Relaxed structures: Fm-3m GeTe(111) on R-3m Ca2AsI(0001)

2 cells of GeTe(111) on 2 of Ca2AsI(0001), with [10-1] along [11-20]; the film is strained by +4.0% and +4.0% in the plane and −3.3% along its normal. The learned potential PET-MAD placed the film on the substrate, for up to three pairs of terminations. DFT then relaxed up to 6 Å on each side of the interface, with the rest of the substrate held and the rest of the film rigid, and the same atoms of each slab alone.

The interface (6 As, 12 Ca, 14 Ge, 6 I and 14 Te atoms), relaxed in r2SCAN+rVV10:
52
Lattice="-2.186 3.7862 0 -6.5579 -3.7862 0 0 0 60.48" pbc="T T F"
I -2.314 1.185 7.144
Ca -2.337 3.697 9.157
Ca -4.257 0.061 9.349
As -6.56 -1.265 10.577
As -4.376 2.517 10.836
Ca -6.616 1.226 12.102
Ca -2.135 1.288 12.185
I -4.372 0 14.394
I 0 0 14.394
Ca -6.558 -1.262 16.652
Ca -2.186 -1.262 16.652
As -4.372 -2.524 18.096
As -2.186 1.262 18.096
Ca -4.372 0 19.539
Ca 0 0 19.539
I -6.558 -1.262 21.798
I -2.186 -1.262 21.798
Ca -2.235 1.236 24.018
Ca -4.355 -2.512 24.061
As -0.009 -0.003 25.381
As -4.4 -0.014 25.56
Ca -6.656 -1.316 26.836
Ca -2.12 -1.222 26.979
I -2.121 1.303 28.928
Ge -3.576 -2.062 30.338
Te -5.816 -0.834 31.574
Te -1.717 -0.988 31.947
Ge -3.823 0.319 33.322
Ge -5.916 -3.402 33.693
Te -1.577 1.62 35.107
Te -3.896 -2.242 35.21
Ge -5.99 -0.926 36.807
Ge -1.618 -0.926 36.807
Te -5.99 -3.45 38.467
Te -3.804 0.336 38.467
Ge -3.804 -2.188 40.127
Ge -1.618 1.598 40.127
Te -5.99 -0.926 41.787
Te -1.618 -0.926 41.787
Ge -5.99 -3.45 43.447
Ge -3.804 0.336 43.447
Te -3.804 -2.188 45.107
Te -1.618 1.598 45.107
Ge -5.99 -0.926 46.767
Ge -1.618 -0.926 46.767
Te -5.893 -3.396 48.421
Te -3.841 0.308 48.516
Ge -3.888 -2.219 49.935
Ge -1.649 1.575 50.443
Te -6.033 -0.968 51.944
Te -1.498 -0.862 51.931
Ge -5.996 -3.461 53.289

The strained slab of Fm-3m GeTe(111) alone (14 Ge and 14 Te atoms), relaxed in r2SCAN+rVV10:
28
Lattice="-2.186 3.7862 0 -6.5579 -3.7862 0 0 0 36" pbc="T T F"
Ge -6.035 1.546 6.664
Te -6.01 -0.99 7.97
Te -4 2.726 7.957
Ge -3.842 0.287 9.464
Ge -5.992 -3.385 9.916
Te -1.677 1.542 11.343
Te -3.925 -2.264 11.373
Ge -6.042 -0.956 13.016
Ge -1.67 -0.957 13.016
Te -6.042 -3.481 14.676
Te -3.856 0.306 14.676
Ge -3.856 -2.219 16.336
Ge -1.67 1.568 16.336
Te -6.042 -0.956 17.996
Te -1.67 -0.957 17.996
Ge -6.042 -3.481 19.656
Ge -3.856 0.306 19.656
Te -3.856 -2.219 21.316
Te -1.67 1.568 21.316
Ge -6.042 -0.956 22.976
Ge -1.67 -0.957 22.976
Te -5.944 -3.426 24.631
Te -3.893 0.277 24.726
Ge -3.94 -2.25 26.145
Ge -1.702 1.545 26.652
Te -1.55 -0.892 28.141
Te -6.085 -0.998 28.154
Ge -6.048 -3.492 29.499
